Relaxed point defects in CaTiO3 (I4/mcm)

Each is one defect in a periodic cell, named by the atoms that it adds and removes. Nearby atoms may have rearranged, and its site needn't be the most stable one. Unless it was free, the lattice is the bulk crystal's, which may come from another functional.

One Ca vacancy (Ca15O48Ti16, charge -2), relaxed in r2SCAN:
79
Lattice="-10.7238 0 0 0 -10.7238 0 -5.3619 -5.3619 7.7776" pbc="T T T"
Ti -10.726 -10.668 0.04
Ti -8.088 -8.043 0.024
Ti -2.623 -8.044 0.036
Ti -10.724 -5.408 0.037
O -6.977 -1.06 0.017
O -1.62 -1.038 0.01
O -6.414 -9.104 0.216
O -1.072 -9.117 0.179
O -1.06 -3.737 0.215
O -6.433 -3.753 0.255
O -10.531 -10.974 1.95
O -5.146 -10.897 1.938
Ca -8.098 -10.775 1.919
Ca -2.719 -10.761 1.915
O -2.94 -7.867 1.948
O -8.11 -7.846 1.938
O -5.175 -5.575 1.943
O -10.509 -5.41 1.936
Ca -8.075 -5.392 1.897
Ca -2.732 -5.417 1.918
O -8.271 -2.512 1.943
O -2.866 -2.482 1.942
Ca -5.366 -8.019 1.99
Ca -10.702 -2.688 1.992
Ca -5.308 -2.631 1.954
O -6.983 -9.664 3.628
O -12.341 -4.305 3.627
O -6.985 -4.308 3.643
O -12.385 -9.708 3.701
O -6.424 -12.355 3.844
Ti -8.089 -8.036 3.839
Ti -13.387 -13.408 3.897
Ti -8.059 -13.409 3.899
O -11.78 -12.36 3.893
Ti -10.727 -10.681 3.86
Ti -5.37 -10.707 3.907
O -4.312 -9.103 3.909
Ti -13.359 -8.05 3.857
O -6.418 -6.994 3.916
Ti -10.722 -5.409 3.852
Ti -5.362 -5.379 3.902
O -9.67 -3.74 3.935
O -4.31 -3.746 3.866
O -9.622 -9.149 4.002
O -11.821 -6.95 3.971
O -9.12 -11.801 4.13
O -3.765 -11.812 4.146
O -9.096 -6.418 4.125
O -3.753 -6.442 4.129
O -13.203 -13.631 5.824
O -7.828 -13.573 5.829
Ca -10.766 -13.441 5.816
Ca -5.396 -13.437 5.768
Ca -8.028 -10.659 5.839
O -10.934 -10.549 5.839
O -5.598 -10.537 5.82
O -13.212 -8.24 5.837
O -7.834 -8.206 5.836
Ca -10.773 -8.089 5.832
Ca -5.396 -8.085 5.814
Ca -13.343 -5.349 5.844
O -10.903 -5.171 5.833
O -5.541 -5.162 5.831
Ca -13.376 -10.699 5.866
Ca -7.99 -5.314 5.862
O -14.956 -12.276 7.405
O -9.645 -12.33 7.523
O -15.007 -6.963 7.519
O -9.649 -6.97 7.529
O -14.465 -9.666 7.744
Ti -10.717 -16.064 7.767
O -14.426 -15.052 7.763
O -9.08 -15.025 7.764
O -12.347 -11.785 7.769
O -7.009 -11.746 7.776
Ti -10.722 -10.749 7.767
O -9.103 -9.658 7.773
Ti -13.428 -8.042 7.766
Ti -8.021 -8.038 7.754

One Ti vacancy (Ca16O48Ti15, charge -4), loosely relaxed in r2SCAN:
79
Lattice="-10.7238 0 0 0 -10.7238 0 -5.3619 -5.3619 7.7776" pbc="T T T"
Ti -5.361 -10.723 0
O -9.091 -9.53 0.028
O -7.002 -6.383 0.032
Ti -5.362 -5.361 -0.001
Ti -8.049 -2.67 0.027
Ti -2.675 -2.656 0.029
O -9.075 -4.323 0.074
O -6.97 -1.026 0.094
O -6.391 -9.088 0.244
O -1.192 -9.041 0.276
O -6.399 -3.743 0.348
O -1.088 -3.797 0.353
Ca -2.441 -10.663 1.698
Ca -8.212 -10.699 1.839
Ca -10.679 -2.375 1.761
Ca -10.626 -8.203 1.906
O -2.96 -7.863 1.93
O -10.527 -5.692 1.923
O -5.077 -5.627 1.907
Ca -8.105 -5.439 1.927
Ca -2.699 -5.422 1.869
O -5.077 -10.86 1.965
Ca -5.327 -8.025 1.985
O -8.263 -7.842 1.952
Ca -5.336 -2.579 2.009
O -8.261 -2.382 1.984
O -2.917 -2.436 1.964
O -10.534 -10.821 2.1
O -6.939 -4.25 3.506
O -6.993 -9.668 3.591
O -12.333 -4.302 3.571
O -12.395 -9.675 3.652
O -11.749 -7.049 3.806
O -6.429 -6.989 3.814
O -9.67 -3.769 3.829
O -11.776 -12.376 3.898
O -6.414 -12.316 3.946
Ti -10.735 -10.739 3.907
Ti -5.325 -10.709 3.917
Ti -13.402 -8.043 3.888
Ti -8.043 -8.043 3.886
Ti -10.758 -5.376 3.858
Ti -5.344 -5.346 3.867
O -4.308 -3.709 3.878
Ti -8.04 -2.681 3.887
Ti -2.679 -2.679 3.887
O -9.657 -9.096 3.961
O -4.337 -9.035 3.972
O -3.691 -6.411 4.124
O -3.754 -11.785 4.209
O -9.09 -6.417 4.187
O -9.146 -11.834 4.269
O -5.552 -5.26 5.672
O -7.824 -13.7 5.793
O -13.168 -13.647 5.813
Ca -10.747 -13.505 5.767
Ca -7.978 -10.647 5.848
O -13.122 -8.223 5.848
O -7.824 -8.243 5.823
Ca -10.756 -8.058 5.791
O -11.005 -5.224 5.813
Ca -13.384 -10.662 5.907
O -11.006 -10.458 5.867
O -5.558 -10.392 5.855
Ca -5.458 -7.875 5.871
Ca -7.872 -5.383 5.938
Ca -5.405 -13.708 6.014
Ca -13.632 -5.42 6.073
O -14.998 -12.288 7.427
O -9.684 -12.341 7.43
O -14.889 -7.043 7.501
O -9.692 -6.995 7.534
O -9.114 -15.058 7.686
Ti -13.41 -13.43 7.744
Ti -8.033 -13.413 7.748
O -7.009 -11.761 7.703
O -9.083 -9.702 7.744
O -6.993 -6.558 7.747
Ti -5.361 -10.722 7.776

One Ti vacancy (Ca16O48Ti15, charge -3, atomic moments summing to 0.9 μB), loosely relaxed in r2SCAN:
79
Lattice="-10.7238 0 0 0 -10.7238 0 -5.3619 -5.3619 7.7776" pbc="T T T"
Ti -5.361 -10.721 0.001
O -9.092 -9.541 0.02
O -7.002 -6.378 0.038
Ti -8.026 -2.677 0.042
Ti -2.674 -2.665 0.03
O -9.071 -4.315 0.077
O -6.976 -1.027 0.081
O -6.397 -9.091 0.237
O -1.179 -9.03 0.274
O -1.084 -3.794 0.345
O -6.394 -3.726 0.339
Ca -2.457 -10.674 1.723
Ca -10.684 -2.396 1.793
Ca -8.202 -10.696 1.851
Ca -10.633 -8.194 1.928
O -8.266 -7.856 1.949
O -2.945 -7.869 1.921
O -10.539 -5.689 1.92
O -5.075 -5.618 1.898
Ca -8.118 -5.451 1.95
Ca -2.691 -5.421 1.881
O -5.085 -10.857 1.963
Ca -5.333 -8.028 1.987
Ca -5.331 -2.57 2.026
O -2.914 -2.452 1.961
O -8.258 -2.382 1.979
O -10.532 -10.826 2.103
O -6.937 -4.245 3.504
O -6.99 -9.665 3.605
O -12.331 -4.301 3.587
O -12.39 -9.669 3.664
O -11.753 -7.046 3.817
O -6.434 -6.984 3.805
O -9.665 -3.772 3.822
Ti -13.403 -13.402 3.888
O -11.779 -12.373 3.899
Ti -10.731 -10.741 3.911
Ti -5.324 -10.709 3.912
Ti -8.043 -8.042 3.886
Ti -2.679 -8.042 3.886
Ti -10.759 -5.376 3.86
Ti -5.35 -5.343 3.866
O -4.305 -3.712 3.878
Ti -8.04 -2.68 3.887
O -6.418 -12.313 3.957
O -9.652 -9.101 3.968
O -4.332 -9.039 3.961
O -3.696 -6.417 4.113
O -3.754 -11.785 4.193
O -9.093 -6.419 4.175
O -9.149 -11.84 4.27
O -5.554 -5.26 5.671
O -7.829 -13.701 5.797
O -13.171 -13.633 5.816
Ca -10.753 -13.507 5.753
Ca -7.968 -10.636 5.825
O -7.823 -8.232 5.826
Ca -10.75 -8.053 5.787
Ca -5.456 -7.887 5.844
O -10.994 -5.225 5.814
Ca -13.389 -10.666 5.895
O -11.009 -10.462 5.877
O -5.544 -10.395 5.857
O -13.143 -8.214 5.859
Ca -7.877 -5.388 5.929
Ca -5.402 -13.695 5.99
Ca -13.611 -5.408 6.044
O -9.691 -12.356 7.439
O -15 -12.291 7.434
O -14.909 -7.051 7.502
O -9.683 -6.991 7.54
O -9.107 -15.057 7.695
Ti -13.41 -13.422 7.745
Ti -8.051 -13.407 7.737
O -7.014 -11.764 7.696
O -9.085 -9.705 7.739
Ti -10.723 -10.725 7.776
Ti -5.363 -10.724 7.776
O -6.986 -6.549 7.754

One interstitial O atom (Ca16O49Ti16, charge -2), loosely relaxed in r2SCAN:
81
Lattice="-10.7238 0 0 0 -10.7238 0 -5.3619 -5.3619 7.7776" pbc="T T T"
Ti -0.037 -10.747 0.04
Ti -2.682 -8.06 0.033
Ti -7.994 -8.006 0.004
Ti -10.723 -5.367 0.04
Ti -2.846 -2.877 0.001
Ti -8.038 -2.67 0.061
O -6.386 -9.098 0.224
O -1.139 -3.787 0.22
O -9.134 -9.609 0.289
O -1.531 -6.488 0.281
O -6.482 -3.777 0.336
O -6.957 -1.066 0.334
O -1.148 -9.165 0.377
O -3.869 -4.12 1.104
Ca -2.609 -10.651 1.736
Ca -7.883 -5.332 1.74
Ca -10.524 -7.984 1.873
O -3.118 -8.038 1.934
Ca -5.277 -2.513 1.934
O -10.664 -11.076 1.98
O -4.981 -10.71 1.988
O -8.063 -7.69 1.992
O -5.4 -5.779 1.976
O -10.329 -5.333 1.976
O -8.434 -2.682 1.975
O -2.672 -2.206 2.027
Ca -8.219 -10.832 2.096
Ca -5.479 -8.108 2.128
Ca -2.677 -5.644 2.128
Ca -10.861 -2.727 2.09
O -12.404 -9.675 3.635
O -11.821 -6.976 3.589
O -12.287 -4.245 3.568
O -6.502 -12.282 3.705
O -6.938 -9.619 3.662
O -7.027 -4.33 3.699
O -9.632 -9.145 3.764
Ti -5.347 -5.384 3.833
O -4.326 -3.734 3.769
Ti -2.687 -2.691 3.833
Ti -5.322 -10.728 3.887
Ti -13.399 -8.078 3.945
Ti -8.022 -8.038 3.946
Ti -10.72 -5.358 3.907
Ti -8.064 -2.752 3.932
Ti -10.785 -10.753 3.958
O -11.811 -12.389 4.095
O -9.171 -11.842 4.13
O -6.378 -6.971 4.051
O -3.73 -6.422 4.132
O -4.289 -9.115 4.181
O -9.225 -6.495 4.214
O -9.672 -3.769 4.224
O -3.855 -11.879 4.268
Ca -5.242 -13.384 5.731
Ca -10.673 -7.999 5.684
O -7.632 -13.428 5.846
Ca -7.898 -10.97 5.798
Ca -13.375 -10.664 5.828
O -11.103 -10.501 5.771
O -13.025 -8.056 5.84
O -7.769 -7.986 5.816
Ca -7.878 -5.417 5.806
O -13.367 -13.765 5.883
O -5.641 -10.689 5.883
O -11.157 -5.402 5.86
O -5.423 -5.036 5.874
Ca -10.846 -13.382 5.973
Ca -5.468 -8.108 5.966
Ca -13.538 -5.405 6.035
O -9.247 -9.49 6.689
O -9.484 -12.142 7.433
O -9.143 -14.979 7.48
O -14.907 -6.884 7.465
O -14.986 -12.304 7.606
O -12.283 -11.831 7.606
O -14.5 -9.591 7.573
O -9.665 -6.947 7.619
O -6.923 -6.45 7.686
Ti -10.495 -10.518 7.762
Ti -10.751 -5.361 7.751

One interstitial O atom (Ca16O49Ti16, charge -1, atomic moments summing to 0.9 μB), loosely relaxed in r2SCAN:
81
Lattice="-10.7238 0 0 0 -10.7238 0 -5.3619 -5.3619 7.7776" pbc="T T T"
Ti -10.745 -10.732 0.035
Ti -2.684 -8.053 0.03
Ti -8.017 -8.03 0.006
Ti -10.725 -5.372 0.027
Ti -5.28 -5.283 0.024
Ti -2.756 -2.765 0.037
Ti -8.049 -2.674 0.06
O -6.395 -9.088 0.221
O -1.117 -3.769 0.226
O -9.126 -9.617 0.284
O -1.549 -6.476 0.274
O -6.495 -3.796 0.346
O -6.944 -1.077 0.329
O -1.143 -9.168 0.36
O -3.834 -4.097 1.055
Ca -2.606 -10.627 1.74
Ca -7.929 -5.327 1.775
Ca -10.539 -7.982 1.882
O -3.103 -8.041 1.934
Ca -5.304 -2.491 1.902
O -10.673 -11.072 1.965
O -4.977 -10.701 1.984
O -8.069 -7.695 1.985
O -5.426 -5.797 1.959
O -10.341 -5.346 1.977
O -8.435 -2.68 1.969
O -2.631 -2.193 2.005
Ca -8.202 -10.84 2.093
Ca -5.471 -8.128 2.142
Ca -2.658 -5.651 2.136
Ca -10.836 -2.738 2.114
O -12.392 -9.673 3.641
O -6.924 -9.606 3.642
O -11.82 -6.971 3.601
O -12.278 -4.239 3.577
O -6.498 -12.277 3.686
O -7.009 -4.314 3.696
O -4.305 -3.747 3.689
O -9.629 -9.148 3.782
Ti -2.678 -2.688 3.84
Ti -10.78 -10.752 3.948
Ti -5.326 -10.725 3.881
Ti -13.395 -8.081 3.949
Ti -8.026 -8.04 3.944
Ti -10.713 -5.368 3.905
Ti -5.349 -5.379 3.852
Ti -8.058 -2.735 3.929
O -11.814 -12.376 4.106
O -9.164 -11.835 4.12
O -6.397 -6.956 4.081
O -3.739 -6.43 4.117
O -4.278 -9.124 4.192
O -9.214 -6.497 4.225
O -9.655 -3.778 4.216
O -3.858 -11.891 4.255
Ca -5.247 -13.363 5.708
Ca -10.659 -8.004 5.727
O -7.637 -13.409 5.839
Ca -7.937 -10.934 5.825
Ca -13.366 -10.657 5.797
O -11.056 -10.492 5.776
O -13.016 -8.056 5.843
O -7.81 -8.099 5.82
Ca -7.882 -5.362 5.782
O -13.382 -13.769 5.872
O -5.663 -10.699 5.879
O -11.147 -5.396 5.862
O -5.397 -5.011 5.854
Ca -10.845 -13.424 5.956
Ca -5.47 -8.113 5.958
Ca -13.525 -5.42 6.017
O -9.28 -9.518 6.926
O -9.516 -12.171 7.441
O -9.141 -14.973 7.476
O -14.91 -6.878 7.457
O -14.992 -12.313 7.608
O -12.291 -11.813 7.591
O -14.502 -9.599 7.559
O -9.645 -6.932 7.623
O -6.929 -6.449 7.633
Ti -10.748 -5.349 7.752

One interstitial Ca atom (Ca17O48Ti16, charge +2), loosely relaxed in r2SCAN:
81
Lattice="-10.7238 0 0 0 -10.7238 0 -5.3619 -5.3619 7.7776" pbc="T T T"
O -3.592 -4.45 0.129
O -4.37 -1.721 0.055
O -7.102 -0.935 0.129
O -9.18 -9.594 0.236
O -6.377 -9.074 0.186
O -1.514 -6.535 0.246
O -1 -3.736 0.19
O -1.171 -9.252 0.373
O -6.418 -3.767 0.409
Ca -2.672 -10.747 1.756
Ca -10.582 -7.94 1.781
Ca -7.886 -5.241 1.757
Ca -4.548 -3.571 1.795
Ca -6.213 -1.888 1.792
O -10.707 -11.149 1.941
O -3.072 -8.065 1.943
O -8.029 -7.674 1.948
O -10.312 -5.382 1.949
O -5.088 -10.664 1.999
O -5.2 -5.726 1.967
O -8.368 -2.553 1.974
O -2.594 -2.445 1.998
Ca -8.335 -10.651 2.078
Ca -5.432 -8.12 2.092
Ca -2.578 -5.689 2.085
Ca -10.763 -2.787 2.093
O -6.902 -9.543 3.647
O -9.632 -9.163 3.579
O -11.808 -6.983 3.572
O -12.187 -4.255 3.644
O -6.841 -4.196 3.615
O -12.375 -9.727 3.655
Ti -8.065 -8.04 3.831
Ti -10.686 -5.418 3.832
Ti -13.332 -13.398 3.924
Ti -8.088 -13.408 3.934
O -6.517 -12.202 3.876
Ti -10.753 -10.735 3.855
Ti -5.321 -10.683 3.924
Ti -13.377 -8.106 3.852
Ti -5.33 -5.443 3.942
O -4.123 -3.872 3.878
O -9.153 -11.813 4.136
O -6.485 -6.917 4.146
O -3.738 -6.507 4.135
O -11.787 -12.32 4.181
O -3.821 -11.897 4.189
O -4.239 -9.142 4.19
O -9.558 -3.841 4.152
O -9.192 -6.548 4.262
Ca -5.271 -13.351 5.657
Ca -13.303 -10.663 5.728
Ca -10.603 -7.958 5.736
Ca -7.886 -5.237 5.68
O -10.764 -10.325 5.819
O -8.063 -8.394 5.843
O -12.967 -8.114 5.82
O -11.042 -5.42 5.839
O -13.296 -13.741 5.882
Ca -10.804 -13.573 5.872
O -7.664 -13.488 5.864
Ca -8.032 -10.824 5.923
O -5.666 -10.657 5.885
Ca -5.498 -8.163 5.878
Ca -13.471 -5.386 5.926
O -5.415 -5.027 5.861
O -9.581 -12.33 7.4
O -14.978 -6.943 7.403
O -9.113 -15.067 7.51
O -14.965 -12.32 7.541
O -6.99 -6.466 7.515
O -12.295 -11.784 7.56
Ti -10.688 -10.827 7.634
O -14.43 -9.642 7.552
Ti -13.454 -8.045 7.632
Ti -13.379 -13.411 7.747
Ti -16.051 -10.734 7.75
Ti -7.964 -8.067 7.683
Ti -10.713 -5.316 7.675
Ti -8.008 -13.454 7.766
Ti -5.371 -5.377 7.769

One interstitial Ti atom (Ca16O48Ti17, charge +4), loosely relaxed in r2SCAN:
81
Lattice="-10.7238 0 0 0 -10.7238 0 -5.3619 -5.3619 7.7776" pbc="T T T"
Ti -10.722 -10.693 0.033
Ti -5.423 -10.704 0.02
Ti -2.73 -8.151 0.01
Ti -8.02 -8.106 0.016
Ti -5.468 -5.412 0.009
Ti -8.006 -2.68 0.034
O -0.837 -3.516 0.058
O -9.103 -9.631 0.21
O -6.391 -9.074 0.177
O -6.952 -1.057 0.212
O -1.092 -9.067 0.255
O -6.39 -3.773 0.257
O -1.597 -6.142 0.486
O -3.462 -4.278 0.488
Ti -1.69 -4.372 1.361
O -10.466 -5.124 1.84
O -2.446 -2.425 1.843
O -10.768 -10.978 1.916
O -5.013 -10.717 1.895
Ca -2.594 -10.68 1.877
O -3.089 -8.232 1.937
Ca -10.654 -7.877 1.875
O -8.038 -7.698 1.895
O -5.548 -5.767 1.938
Ca -7.997 -5.277 1.876
O -8.301 -2.726 1.915
Ca -5.192 -2.615 1.877
Ca -8.145 -10.825 2.027
Ca -3.356 -6.038 2.143
Ca -5.517 -8.198 2.155
Ca -10.538 -2.495 2.237
O -12.372 -4.331 3.296
O -6.459 -12.332 3.601
O -6.896 -9.579 3.559
O -9.649 -9.141 3.605
O -11.936 -6.94 3.601
O -4.256 -3.898 3.607
O -12.333 -9.702 3.759
O -7.02 -4.29 3.757
Ti -7.997 -13.374 3.942
Ti -10.693 -10.678 3.943
Ti -5.379 -10.744 3.862
Ti -8.061 -8.059 3.859
Ti -10.75 -5.337 3.915
Ti -13.379 -2.707 3.914
O -3.833 -11.974 4.046
O -9.14 -11.822 3.968
Ti -13.372 -8.126 3.982
O -9.29 -6.514 4.043
Ti -5.445 -5.332 3.982
O -11.816 -12.336 4.144
O -9.654 -3.775 4.144
O -4.233 -9.29 4.196
O -6.606 -6.917 4.194
O -3.959 -6.642 4.171
Ca -13.287 -10.711 5.638
Ca -8.027 -5.244 5.637
Ca -5.293 -13.38 5.66
Ca -10.696 -7.975 5.658
O -13.368 -13.813 5.773
O -7.695 -13.296 5.844
O -5.74 -10.835 5.81
O -10.618 -10.376 5.844
O -8.151 -8.418 5.811
O -13.04 -8.044 5.834
Ca -5.341 -8.024 5.828
O -11.134 -5.327 5.771
O -5.369 -5.001 5.834
Ca -10.79 -13.473 5.958
Ca -8.146 -10.825 6.029
Ca -13.53 -5.488 5.961
O -9.142 -14.979 7.429
O -12.298 -11.822 7.434
O -14.379 -9.688 7.447
O -14.922 -6.876 7.516
O -7.012 -6.334 7.453
O -15.018 -12.384 7.556
O -9.521 -12.201 7.583
Ti -15.863 -10.775 7.59
Ti -8.096 -7.822 7.59
O -9.707 -6.98 7.557

One interstitial Ti atom (Ca16O48Ti17, charge +5, atomic moments summing to 0.9 μB), loosely relaxed in r2SCAN:
81
Lattice="-10.7238 0 0 0 -10.7238 0 -5.3619 -5.3619 7.7776" pbc="T T T"
Ti -10.728 -10.68 0.018
Ti -5.442 -10.71 0.047
Ti -2.756 -8.221 0
Ti -8.017 -8.104 0.004
Ti -5.437 -5.404 0.007
Ti -8.002 -2.67 0.034
O -0.823 -3.493 0.062
O -9.108 -9.617 0.208
O -6.382 -9.072 0.184
O -1.07 -9.032 0.191
O -6.366 -3.778 0.231
O -6.963 -1.054 0.232
O -3.433 -4.275 0.474
O -1.493 -6.096 0.642
Ti -1.75 -4.23 1.395
O -10.546 -5.204 1.811
O -2.432 -2.409 1.849
O -10.809 -10.935 1.909
O -5.02 -10.716 1.912
Ca -2.603 -10.703 1.918
O -3.078 -8.27 1.93
Ca -10.646 -7.918 1.873
O -8.042 -7.703 1.897
O -5.514 -5.756 1.934
Ca -7.952 -5.298 1.861
O -8.285 -2.764 1.907
Ca -5.212 -2.623 1.889
Ca -8.148 -10.793 2.027
Ca -3.308 -6.067 2.142
Ca -5.517 -8.192 2.173
Ca -10.514 -2.439 2.221
O -12.38 -4.328 3.319
O -6.467 -12.33 3.613
O -6.904 -9.581 3.581
O -9.643 -9.156 3.615
O -11.947 -6.957 3.605
O -4.249 -3.886 3.613
O -7.002 -4.289 3.739
O -12.341 -9.71 3.795
Ti -8.069 -8.042 3.838
Ti -13.386 -13.427 3.948
Ti -7.989 -13.385 3.912
O -9.162 -11.845 3.917
Ti -10.705 -10.68 3.933
Ti -5.382 -10.742 3.862
Ti -13.385 -8.143 3.999
O -9.311 -6.523 4.046
Ti -10.794 -5.366 3.974
Ti -5.423 -5.33 3.961
O -11.82 -12.337 4.146
O -3.836 -11.968 4.063
O -9.673 -3.813 4.073
O -4.245 -9.292 4.22
O -6.613 -6.905 4.173
O -3.959 -6.65 4.159
Ca -8.018 -5.25 5.596
Ca -5.321 -13.391 5.684
Ca -13.277 -10.732 5.665
Ca -10.708 -8.003 5.668
O -13.358 -13.81 5.789
O -7.745 -13.317 5.82
O -5.788 -10.846 5.823
O -10.592 -10.404 5.841
O -8.159 -8.402 5.802
O -13.056 -8.035 5.848
Ca -5.351 -7.985 5.822
O -11.157 -5.333 5.788
O -5.352 -5.024 5.826
Ca -10.756 -13.464 5.947
Ca -8.169 -10.811 5.911
Ca -13.55 -5.487 5.964
O -9.154 -15.015 7.406
O -12.251 -11.835 7.448
O -7.023 -6.317 7.441
O -14.992 -12.354 7.538
Ti -15.854 -10.741 7.55
O -14.365 -9.69 7.471
Ti -8.106 -7.793 7.544
O -9.419 -12.165 7.596
O -9.727 -6.99 7.572
O -14.927 -6.875 7.553

O in place of one Ca atom (Ca15O49Ti16, charge -2), relaxed in r2SCAN:
80
Lattice="-10.7238 0 0 0 -10.7238 0 -5.3619 -5.3619 7.7776" pbc="T T T"
Ti -5.356 -10.698 0.035
Ti -5.364 -5.423 0.036
Ti -8.013 -2.732 0.005
Ti -2.655 -2.699 0.033
Ti -8.116 -8.052 0.106
Ti -2.618 -8.03 0.09
Ti -10.718 -5.426 0.106
Ti -10.634 -0.085 0.067
O -6.386 -9.08 0.182
O -1.631 -6.345 0.223
O -1.023 -3.708 0.19
O -9.031 -9.687 0.254
O -3.769 -4.234 0.28
O -6.904 -1.089 0.286
O -6.504 -3.832 0.371
O -1.22 -8.894 1.143
Ca -7.94 -5.263 1.833
Ca -5.219 -2.547 1.839
O -10.653 -11.162 1.935
O -4.962 -10.704 1.936
Ca -2.628 -10.704 1.872
O -7.929 -7.625 1.938
O -5.36 -5.749 1.933
O -10.305 -5.255 1.942
O -8.438 -2.662 1.923
O -2.659 -2.3 1.932
O -3.2 -7.874 2.014
Ca -8.136 -10.877 2.087
Ca -5.485 -8.123 2.14
Ca -2.831 -5.467 2.078
Ca -10.799 -2.792 2.163
O -6.877 -9.551 3.533
O -12.234 -4.202 3.538
O -6.458 -12.282 3.57
O -4.244 -3.774 3.57
O -12.374 -9.681 3.729
O -9.582 -9.149 3.691
O -11.837 -6.894 3.709
O -6.966 -4.276 3.714
Ti -13.388 -13.431 3.946
Ti -8.061 -13.399 3.937
Ti -10.717 -10.666 3.912
Ti -5.379 -10.712 3.944
Ti -13.383 -8.028 3.865
Ti -8.087 -8.045 3.878
Ti -10.723 -5.415 3.879
Ti -5.346 -5.376 3.954
O -9.114 -11.763 4.08
O -3.724 -6.408 4.133
O -11.818 -12.294 4.165
O -3.83 -11.877 4.202
O -4.251 -9.137 4.186
O -6.444 -6.936 4.176
O -9.153 -6.477 4.245
O -9.622 -3.757 4.17
Ca -5.275 -13.308 5.633
Ca -13.308 -10.621 5.745
Ca -10.624 -7.95 5.688
O -13.397 -13.805 5.81
O -7.7 -13.305 5.79
O -5.759 -10.719 5.807
O -10.723 -10.321 5.834
O -8.002 -8.404 5.835
O -11.057 -5.317 5.843
Ca -7.902 -5.229 5.772
O -5.283 -4.995 5.786
Ca -5.479 -8.199 5.938
O -12.976 -8.046 5.856
Ca -10.844 -13.512 5.953
Ca -8.137 -10.806 6.014
Ca -13.439 -5.458 6.011
O -9.549 -12.237 7.444
O -14.908 -6.88 7.375
O -6.272 -14.446 7.514
O -14.949 -12.273 7.476
O -12.276 -11.822 7.483
O -14.494 -9.603 7.488
O -6.907 -6.394 7.546
O -9.037 -14.958 7.573
O -9.613 -6.939 7.566

O in place of one Ca atom (Ca15O49Ti16, charge -1, atomic moments summing to 0.8 μB), relaxed in r2SCAN:
80
Lattice="-10.7238 0 0 0 -10.7238 0 -5.3619 -5.3619 7.7776" pbc="T T T"
Ti -2.797 -7.934 0.037
Ti -10.748 -5.426 0.049
Ti -5.401 -5.361 0.023
Ti -2.661 -2.691 0.003
Ti -10.618 -0.117 0.007
Ti -8.11 -8.07 0.056
Ti -8.044 -2.717 0.055
O -9.031 -9.722 0.168
O -6.379 -9.084 0.194
O -1.68 -6.348 0.163
O -1.034 -3.702 0.196
O -3.773 -4.254 0.263
O -6.934 -1.095 0.26
O -6.512 -3.831 0.382
O -0.994 -9.042 0.454
O -11.073 -8.387 1.448
Ca -2.612 -10.663 1.78
Ca -7.988 -5.311 1.786
Ca -5.214 -2.541 1.848
O -10.649 -11.146 1.914
O -4.964 -10.728 1.946
O -3.109 -7.965 1.904
O -7.942 -7.676 1.939
O -5.323 -5.771 1.923
O -10.351 -5.261 1.936
O -8.46 -2.646 1.911
O -2.682 -2.294 1.95
Ca -8.153 -10.859 2.083
Ca -2.81 -5.475 2.086
Ca -5.468 -8.133 2.157
Ca -10.818 -2.786 2.16
O -6.47 -12.299 3.592
O -6.881 -9.565 3.567
O -6.977 -4.299 3.639
O -12.242 -4.202 3.572
O -4.256 -3.79 3.608
O -12.369 -9.691 3.668
O -9.559 -9.194 3.738
O -11.87 -6.88 3.722
Ti -8.089 -8.039 3.83
Ti -10.718 -5.419 3.822
Ti -13.398 -13.408 3.908
Ti -10.731 -10.675 3.895
Ti -5.366 -10.725 3.901
Ti -13.36 -8.048 3.934
Ti -5.373 -5.367 3.931
Ti -8.048 -13.415 3.964
O -11.826 -12.295 4.143
O -9.121 -11.814 4.112
O -4.251 -9.146 4.138
O -3.768 -6.441 4.115
O -3.846 -11.892 4.234
O -6.463 -6.932 4.169
O -9.18 -6.504 4.215
O -9.607 -3.785 4.168
Ca -5.256 -13.305 5.639
Ca -13.3 -10.63 5.748
Ca -10.612 -7.934 5.676
Ca -7.932 -5.262 5.726
O -13.379 -13.792 5.823
O -7.602 -13.453 5.831
O -5.751 -10.704 5.818
O -10.779 -10.308 5.83
O -12.983 -8.093 5.815
O -5.418 -4.929 5.843
Ca -10.907 -13.548 5.899
O -8.003 -8.372 5.858
Ca -5.497 -8.235 5.9
O -11.049 -5.332 5.856
Ca -8.139 -10.735 5.961
Ca -13.411 -5.453 5.961
O -9.597 -12.243 7.325
O -14.919 -6.916 7.324
O -9.04 -14.98 7.549
O -14.964 -12.286 7.489
O -12.301 -11.816 7.518
O -14.496 -9.62 7.503
O -9.633 -6.958 7.583
O -6.937 -6.364 7.56
Ti -10.724 -16.064 7.777
